Relaxed crystal structures

LaNiIr4 (P-6m2), relaxed in r2SCAN:
{"group": "P-6m2", "cell": {"a": 5.31, "c": 4.195}, "sites": [["La", "1a", 0, 0, 0], ["Ni", "1c", "1/3", "2/3", 0], ["Ir", "1e", "2/3", "1/3", 0], ["Ir", "3k", 0.4976, 0.5024, 0.5]]}

LaNiIr4 (Cmmm), relaxed in r2SCAN:
{"group": "Cmmm", "cell": {"a": 8.94, "b": 5.427, "c": 4.215}, "sites": [["La", "2a", 0, 0, 0], ["Ir", "4g", 0.3541, 0, 0], ["Ni", "2c", 0.5, 0, 0.5], ["Ir", "4f", 0.25, 0.25, 0.5]]}

GdNiIr4 (P-6m2), relaxed in r2SCAN:
{"group": "P-6m2", "cell": {"a": 5.225, "c": 4.201}, "sites": [["Gd", "1a", 0, 0, 0], ["Ni", "1c", "1/3", "2/3", 0], ["Ir", "1e", "2/3", "1/3", 0], ["Ir", "3k", 0.4978, 0.5022, 0.5]]}

GdNiIr4 (P63/mmc), relaxed in r2SCAN:
{"group": "P6_3/mmc", "cell": {"a": 5.233, "c": 8.399}, "sites": [["Gd", "2b", 0, 0, 0.25], ["Ni", "2c", "1/3", "2/3", 0.25], ["Ir", "2d", "1/3", "2/3", 0.75], ["Ir", "6g", 0.5, 0, 0]]}

GdNiIr4 (Pmmm), relaxed in r2SCAN:
{"group": "Pmmm", "cell": {"a": 9.1, "b": 5.217, "c": 4.189}, "sites": [["Gd", "1a", 0, 0, 0], ["Gd", "1f", 0.5, 0.5, 0], ["Ir", "2i", 0.3238, 0, 0], ["Ni", "2k", 0.1572, 0.5, 0], ["Ir", "1d", 0.5, 0, 0.5], ["Ir", "1g", 0, 0.5, 0.5], ["Ir", "4z", 0.2477, 0.2548, 0.5]]}

CaNiIr4 (P-6m2), relaxed in r2SCAN:
{"group": "P-6m2", "cell": {"a": 5.242, "c": 4.172}, "sites": [["Ca", "1a", 0, 0, 0], ["Ni", "1c", "1/3", "2/3", 0], ["Ir", "1e", "2/3", "1/3", 0], ["Ir", "3k", 0.4979, 0.5021, 0.5]]}

LaNiIr4 (Ima2), relaxed in r2SCAN:
{"group": "Ima2", "cell": {"a": 8.302, "b": 5.334, "c": 9.237}, "sites": [["La", "4b", 0.25, 0.0263, 0], ["Ni", "4b", 0.25, 0.5473, 0.1711], ["Ir", "4a", 0, 0, 0.5034], ["Ir", "4b", 0.25, 0.5435, 0.83], ["Ir", "8c", 0.0157, 0.2469, 0.7481]]}
